Relaxed structures from a DFT study of interstitial F in amorphous In-Ga-Zn oxide (In:Ga:Zn = 1:2:1)

They can include metastable forms and reference structures, such as a clean host or a free molecule. Learned potentials proposed many of the starting structures, and made any amorphous part.

A periodic cell (FGa36In18O99Zn18, charge -1), relaxed in r2SCAN:
172
Lattice="12.8631 0 0 0 12.8631 0 0 0 12.8631" pbc="T T T"
In 3.88 1.134 0.233
F 2.304 12.417 0.173
O 5.218 12.372 0.165
O 9.814 5.092 0.383
Ga 1.947 6.022 0.381
In 3.047 9.723 0.356
O 7.16 9.899 0.425
O 12.388 9.86 0.441
O 3.584 5.134 0.493
O 11.918 7.232 0.539
Zn 0.169 1.889 0.601
O 6.749 5.012 0.638
O 1.996 7.846 0.627
O 8.242 7.374 0.705
O 12.031 3.857 0.775
O 2.122 2.261 0.916
Ga 10.201 3.035 0.872
O 4.788 2.787 1.247
Ga 6.628 3.152 1.213
In 6.199 8.312 1.254
Ga 0.351 8.474 1.27
O 0.069 12.547 1.49
O 11.267 1.704 1.641
O 8.438 2.666 1.554
Ga 3.049 3.691 1.649
In 10.211 6.892 1.758
Ga 5.034 11.621 1.826
O 9.803 11.894 1.792
O 1.523 5.016 1.908
O 4.688 9.767 1.907
O 1.972 10.374 2.034
Ga 1.788 12.197 2.194
O 3.627 12.825 2.233
Ga 11.32 0.01 2.356
Ga 12.679 4.483 2.393
O 5.995 7.211 2.949
O 10.293 8.672 2.892
O 6.292 12.208 2.947
Zn 7.018 5.604 3.034
O 11.537 5.753 3.112
O 0.347 8.358 3.07
In 8.252 11.687 3.229
O 6.618 3.695 3.258
O 8.846 6.273 3.27
Zn 3.052 1.345 3.541
Zn 8.366 2.424 3.498
O 3.271 3.33 3.509
O 1.455 0.349 3.698
Zn 2.035 9.27 3.667
O 0.111 3.282 3.759
Zn 8.655 8.26 3.805
O 7.271 9.657 3.791
Ga 11.744 9.223 3.853
O 10.011 3.36 3.972
O 11.167 0.564 4.119
O 3.376 7.972 4.138
In 5.213 8.94 4.082
O 11.957 10.999 4.183
O 8.199 0.72 4.26
Ga 11.508 2.357 4.423
Ga 9.887 5.155 4.418
Zn 5.347 12.322 4.646
In 5.106 3.322 4.65
Zn 1.759 3.924 4.664
Zn 12.662 6.481 4.724
O 4.447 1.195 4.941
O 4.287 10.706 4.887
O 9.307 11.012 4.932
Zn 0.706 12.114 4.999
O 1.552 5.776 5.141
O 1.597 10.303 5.253
Ga 3.138 6.666 5.366
O 12.134 8.233 5.421
Ga 10.804 11.985 5.397
O 8.285 5.09 5.482
O 4.487 5.344 5.482
O 11.15 5.525 5.707
O 8.929 8.206 5.805
In 7.751 10.011 5.915
O 6.17 8.269 6.009
O 6.705 11.931 6.018
Ga 8.01 0.56 6.099
O 2.08 2.672 6.187
O 11.802 2.389 6.263
Ga 3.042 10.888 6.335
O 7.256 2.319 6.373
Ga 3.396 1.366 6.524
In 7.579 6.728 6.495
Zn 0.185 9.715 6.493
O 12.332 12.4 6.545
O 2.324 12.661 6.57
O 9.787 0.267 6.672
Zn 10.645 8.137 6.707
O 4.717 3.01 6.759
Zn 8.212 3.862 6.958
O 3.395 7.582 7.037
Ga 0.565 2.762 7.175
Ga 4.745 4.806 7.247
O 11.281 9.916 7.256
Ga 11.396 0.973 7.457
Ga 11.16 5.014 7.455
O 4.418 10.669 7.648
O 6.507 5.184 7.664
In 5.111 8.742 7.724
Ga 6.032 1.911 7.778
O 1.555 10.431 7.784
O 4.546 0.676 7.909
O 12.808 4.308 7.893
Ga 6.008 11.766 7.933
O 7.221 0.397 8.026
O 7.127 10.13 7.96
O 9.698 4.096 8.128
O 11.002 6.784 8.146
Ga 1.002 12.374 8.062
O 0.392 1.317 8.292
O 8.264 6.966 8.442
O 3.71 5.267 8.665
Ga 2.83 6.898 8.668
Zn 8.876 0.389 9.03
O 1.121 6.485 8.993
Ga 11.211 10.509 8.987
O 10.629 1.376 9.13
O 9.536 11.486 9.248
O 5.691 2.879 9.281
Zn 12.454 7.487 9.26
Ga 8.386 10.063 9.331
O 12.463 11.859 9.308
O 5.574 7.635 9.418
O 9.899 9.035 9.522
In 6.854 5.986 9.648
Ga 9.686 7.199 9.571
O 2.305 12.399 9.554
Ga 4.067 0.103 9.706
O 2.143 3.135 9.777
O 3.101 8.348 9.839
In 1.767 10.088 9.796
O 5.581 11.949 9.835
Zn 3.96 3.627 9.928
In 0.755 4.602 9.851
O 12.546 9.283 9.941
In 9.901 3.214 10.06
O 8.151 1.874 10.177
Zn 11.659 0.439 10.484
Zn 1.737 1.406 10.524
O 11.668 4.176 10.53
Ga 6.759 3.155 10.736
O 7.297 9.656 10.714
O 8.089 4.528 10.809
O 11.113 6.967 10.81
O 5.418 4.724 10.946
Ga 4.702 8.335 10.869
O 3.765 1.381 11.01
O 8.296 7.07 11.072
O 0.29 0.953 11.676
In 6.3 11.212 11.733
O 0.979 5.55 11.785
In 11.495 8.829 11.755
O 4.53 9.886 11.764
O 1.658 10.32 11.77
O 11.116 11.988 11.844
Ga 8.338 1.319 12.009
O 9.917 2.278 12.059
Ga 8.172 8.731 12.138
In 11.751 5.418 12.191
O 8.199 12.378 12.173
O 6.755 2.26 12.364
O 5.265 7.32 12.379
O 9.726 9.647 12.392
In 0.246 11.705 12.428
Ga 8.261 5.724 12.46
Ga 5.175 5.485 12.593
Ga 9.685 11.447 12.825

A periodic cell (FGa36In18O99Zn18, charge -1), relaxed in HSE06:
172
Lattice="12.8631 0 0 0 12.8631 0 0 0 12.8631" pbc="T T T"
In 3.893 1.127 0.235
F 2.288 12.439 0.192
O 5.223 12.363 0.161
O 9.803 5.099 0.378
Ga 1.94 6.012 0.375
In 3.03 9.716 0.35
O 12.412 9.835 0.406
O 7.132 9.879 0.411
O 3.574 5.124 0.48
O 11.892 7.224 0.549
Zn 0.167 1.896 0.581
O 6.737 5.015 0.622
O 1.983 7.837 0.613
O 8.237 7.371 0.704
O 12.012 3.866 0.778
O 2.13 2.258 0.901
Ga 10.186 3.039 0.86
O 4.795 2.783 1.236
Ga 6.63 3.162 1.2
In 6.166 8.306 1.23
Ga 0.336 8.45 1.259
O 0.057 12.525 1.496
O 11.261 1.709 1.614
O 8.43 2.699 1.567
Ga 3.046 3.682 1.635
In 10.196 6.882 1.768
Ga 5.039 11.612 1.82
O 9.788 11.908 1.791
O 1.515 5.004 1.894
O 4.686 9.765 1.899
O 1.992 10.383 2.026
Ga 1.791 12.199 2.181
O 3.64 12.823 2.22
Ga 11.309 0.026 2.335
Ga 12.671 4.484 2.39
O 5.994 7.231 2.934
O 10.301 8.657 2.897
O 6.299 12.19 2.941
Zn 7.013 5.62 3.035
O 11.532 5.748 3.117
O 0.353 8.378 3.055
In 8.254 11.711 3.241
O 6.594 3.713 3.27
O 8.846 6.271 3.283
Zn 3.066 1.328 3.534
Zn 8.354 2.445 3.507
O 3.263 3.322 3.493
O 1.468 0.331 3.691
Zn 2.046 9.274 3.659
O 0.099 3.286 3.756
Zn 8.664 8.272 3.815
O 7.273 9.663 3.817
Ga 11.751 9.217 3.851
O 10.004 3.363 4.005
O 11.168 0.57 4.101
In 5.226 8.947 4.08
O 3.393 7.983 4.155
O 11.952 10.985 4.205
O 8.184 0.735 4.263
Ga 11.502 2.361 4.429
Ga 9.887 5.159 4.435
In 5.075 3.337 4.636
Zn 5.364 12.326 4.644
Zn 1.756 3.915 4.658
Zn 12.661 6.469 4.736
O 4.449 1.203 4.939
O 4.301 10.707 4.883
O 9.298 11.038 4.936
Zn 0.705 12.104 4.993
O 1.561 5.774 5.126
O 1.613 10.302 5.258
Ga 3.14 6.666 5.362
O 12.142 8.228 5.41
Ga 10.804 12.001 5.382
O 8.296 5.119 5.51
O 4.476 5.34 5.478
O 11.151 5.525 5.723
O 8.93 8.223 5.817
In 7.755 10.022 5.915
O 6.173 8.262 6.02
O 6.717 11.938 6.024
Ga 8.016 0.562 6.102
O 2.091 2.677 6.2
O 11.818 2.375 6.26
Ga 3.056 10.896 6.325
O 7.295 2.308 6.426
Ga 3.404 1.366 6.521
In 7.591 6.749 6.514
Zn 0.199 9.716 6.49
O 12.323 12.389 6.539
O 2.335 12.66 6.568
O 9.79 0.275 6.671
O 4.75 3.018 6.738
Zn 10.661 8.121 6.701
Zn 8.216 3.88 6.97
O 3.388 7.568 7.042
Ga 0.57 2.754 7.176
Ga 4.76 4.807 7.238
O 11.315 9.872 7.287
Ga 11.409 0.964 7.454
Ga 11.167 5.012 7.47
O 4.439 10.655 7.626
O 6.504 5.215 7.672
In 5.096 8.727 7.71
Ga 6.039 1.903 7.788
O 1.572 10.434 7.794
O 4.538 0.697 7.914
O 12.805 4.289 7.908
Ga 6.024 11.744 7.941
O 7.209 0.377 8.046
O 7.156 10.134 7.954
O 9.714 4.091 8.138
Ga 1.022 12.37 8.065
O 11 6.778 8.162
O 0.395 1.304 8.276
O 8.266 6.968 8.455
O 3.712 5.265 8.647
Ga 2.816 6.883 8.666
Zn 8.891 0.388 9.002
O 1.115 6.461 9.009
Ga 11.226 10.498 8.991
O 10.643 1.37 9.128
O 9.56 11.483 9.235
O 5.693 2.883 9.281
Zn 12.45 7.472 9.284
Ga 8.402 10.073 9.332
O 12.483 11.84 9.305
O 5.565 7.657 9.417
O 9.905 9.038 9.549
O 2.31 12.41 9.546
Ga 9.683 7.207 9.58
Ga 4.068 0.101 9.7
In 6.847 6.009 9.651
O 2.14 3.144 9.825
O 3.075 8.333 9.842
In 1.742 10.081 9.8
O 5.562 11.925 9.831
Zn 3.96 3.642 9.912
In 0.741 4.587 9.867
O 12.547 9.269 9.968
In 9.909 3.206 10.055
O 8.16 1.887 10.158
Zn 11.673 0.414 10.473
Zn 1.758 1.393 10.545
O 11.657 4.183 10.54
Ga 6.769 3.174 10.723
O 7.32 9.682 10.716
O 8.083 4.548 10.797
O 11.098 6.969 10.825
O 5.421 4.743 10.932
Ga 4.669 8.326 10.866
O 3.773 1.355 11.022
O 8.281 7.081 11.076
O 0.289 0.941 11.675
In 6.283 11.198 11.727
O 0.956 5.548 11.792
In 11.465 8.826 11.758
O 4.52 9.865 11.775
O 1.682 10.369 11.759
O 11.117 11.98 11.851
Ga 8.327 1.317 11.977
O 9.893 2.287 12.054
Ga 8.168 8.737 12.142
In 11.737 5.42 12.197
O 8.194 12.383 12.166
O 6.768 2.279 12.349
O 5.236 7.311 12.374
O 9.718 9.653 12.414
In 0.237 11.7 12.438
Ga 8.255 5.733 12.457
Ga 5.164 5.479 12.582
Ga 9.675 11.457 12.822

A periodic cell (Ga36In18O99Zn18), relaxed in r2SCAN:
171
Lattice="12.8631 0 0 0 12.8631 0 0 0 12.8631" pbc="T T T"
O 5.211 12.373 0.124
In 3.983 1.206 0.184
Ga 1.979 6.009 0.337
O 12.541 9.82 0.315
O 9.841 5.086 0.377
In 3.099 9.678 0.393
O 7.161 9.897 0.428
O 3.606 5.108 0.453
O 11.939 7.224 0.542
Zn 0.207 1.942 0.578
O 6.775 5.006 0.597
O 2.018 7.841 0.565
O 8.27 7.376 0.704
O 12.062 3.851 0.776
O 2.174 2.248 0.872
Ga 10.224 3.025 0.853
Ga 6.672 3.183 1.216
O 4.83 2.785 1.293
In 6.247 8.285 1.275
Ga 0.384 8.45 1.268
O 0.141 12.532 1.481
O 11.311 1.675 1.576
O 8.469 2.663 1.551
Ga 3.065 3.699 1.636
In 10.233 6.896 1.758
Ga 4.999 11.615 1.78
O 9.804 11.91 1.803
O 1.549 5.018 1.875
O 4.705 9.758 1.909
O 3.434 12.751 1.96
O 1.963 10.285 2.068
Ga 11.341 0.009 2.337
Ga 12.708 4.496 2.389
Ga 1.694 12.053 2.363
O 10.332 8.695 2.87
O 6.22 12.242 2.92
O 6.053 7.226 3
O 11.563 5.752 3.116
O 0.353 8.332 3.065
Zn 7.057 5.613 3.219
In 8.212 11.698 3.213
O 6.644 3.703 3.266
O 8.887 6.307 3.278
Zn 3.058 1.317 3.419
Zn 8.389 2.432 3.499
O 3.26 3.306 3.486
O 0.141 3.279 3.741
Zn 2.029 9.2 3.732
O 1.51 0.282 3.794
Zn 8.695 8.306 3.788
O 7.291 9.697 3.781
Ga 11.769 9.249 3.853
O 10.029 3.374 3.983
O 11.193 0.599 4.088
O 3.412 7.949 4.141
In 5.234 8.95 4.095
O 12.002 11.04 4.124
O 8.185 0.717 4.234
Ga 11.533 2.383 4.428
Ga 9.919 5.176 4.411
In 5.101 3.304 4.62
Zn 1.777 3.921 4.675
Zn 12.689 6.5 4.715
Zn 5.348 12.305 4.661
O 4.416 1.175 4.872
O 4.275 10.702 4.893
O 9.343 11.022 4.9
O 1.574 5.779 5.139
Zn 0.728 12.084 5.116
O 1.613 10.254 5.315
Ga 10.813 12.037 5.336
O 8.266 5.114 5.436
Ga 3.165 6.661 5.386
O 12.161 8.256 5.409
O 4.515 5.346 5.467
O 11.15 5.571 5.719
O 8.974 8.225 5.79
In 7.8 10.027 5.914
O 6.217 8.292 6.005
O 6.727 11.927 6.004
Ga 8.02 0.573 6.081
O 2.09 2.655 6.182
O 7.27 2.33 6.346
O 11.835 2.374 6.258
Ga 3.065 10.863 6.383
Ga 3.4 1.345 6.485
In 7.624 6.754 6.498
O 9.795 0.299 6.628
Zn 0.254 9.651 6.585
O 12.288 12.342 6.585
O 2.326 12.637 6.585
O 4.735 3.009 6.724
Zn 10.685 8.093 6.691
Zn 8.217 3.88 6.925
O 3.426 7.616 7.046
Ga 0.588 2.747 7.186
Ga 4.783 4.808 7.23
Ga 11.396 0.968 7.449
O 11.402 9.77 7.412
Ga 11.18 5.023 7.459
O 6.546 5.204 7.66
In 5.169 8.745 7.725
O 4.47 10.667 7.658
Ga 6.047 1.918 7.751
O 4.572 0.673 7.867
O 12.821 4.301 7.877
O 1.611 10.432 7.875
Ga 6.054 11.767 7.929
O 7.249 0.406 8.004
O 7.191 10.139 7.964
O 9.7 4.115 8.105
Ga 1.035 12.361 8.106
O 11.033 6.786 8.171
O 0.391 1.294 8.292
O 8.281 7.06 8.447
O 3.732 5.294 8.633
Ga 2.849 6.934 8.676
O 1.135 6.498 8.947
Zn 8.889 0.382 9.03
O 10.64 1.373 9.124
Ga 11.286 10.507 9.068
O 9.597 11.485 9.208
O 5.694 2.875 9.259
Zn 12.5 7.543 9.264
Ga 8.454 10.06 9.336
O 5.564 7.63 9.425
O 12.537 11.849 9.412
O 2.353 12.457 9.54
In 6.891 6.009 9.642
Ga 9.722 7.206 9.579
Ga 4.117 0.134 9.68
O 2.158 3.147 9.735
O 9.977 9.05 9.674
In 0.767 4.621 9.82
O 5.619 11.969 9.826
Zn 3.97 3.671 9.883
O 3.071 8.351 9.924
In 1.83 10.167 9.936
In 9.901 3.225 10.04
O 12.67 9.29 10.08
O 8.154 1.873 10.164
Zn 11.681 0.491 10.496
Zn 1.763 1.422 10.483
O 11.695 4.138 10.523
Ga 6.766 3.165 10.713
O 7.355 9.667 10.714
O 8.109 4.531 10.782
O 11.15 6.931 10.805
O 5.436 4.738 10.912
Ga 4.708 8.312 10.89
O 3.79 1.398 10.996
O 8.328 7.072 11.076
O 0.36 0.948 11.696
In 6.315 11.199 11.716
O 0.994 5.542 11.757
In 11.457 8.776 11.771
O 4.565 9.866 11.773
O 1.983 10.841 11.886
O 11.087 12.05 11.864
Ga 8.337 1.329 11.996
O 9.921 2.282 12.039
In 11.771 5.395 12.18
Ga 8.2 8.743 12.15
O 8.188 12.388 12.173
O 6.752 2.275 12.356
O 5.281 7.313 12.401
In 0.193 11.724 12.408
Ga 8.287 5.721 12.457
O 9.751 9.655 12.485
Ga 5.205 5.477 12.571
Ga 9.665 11.467 12.84
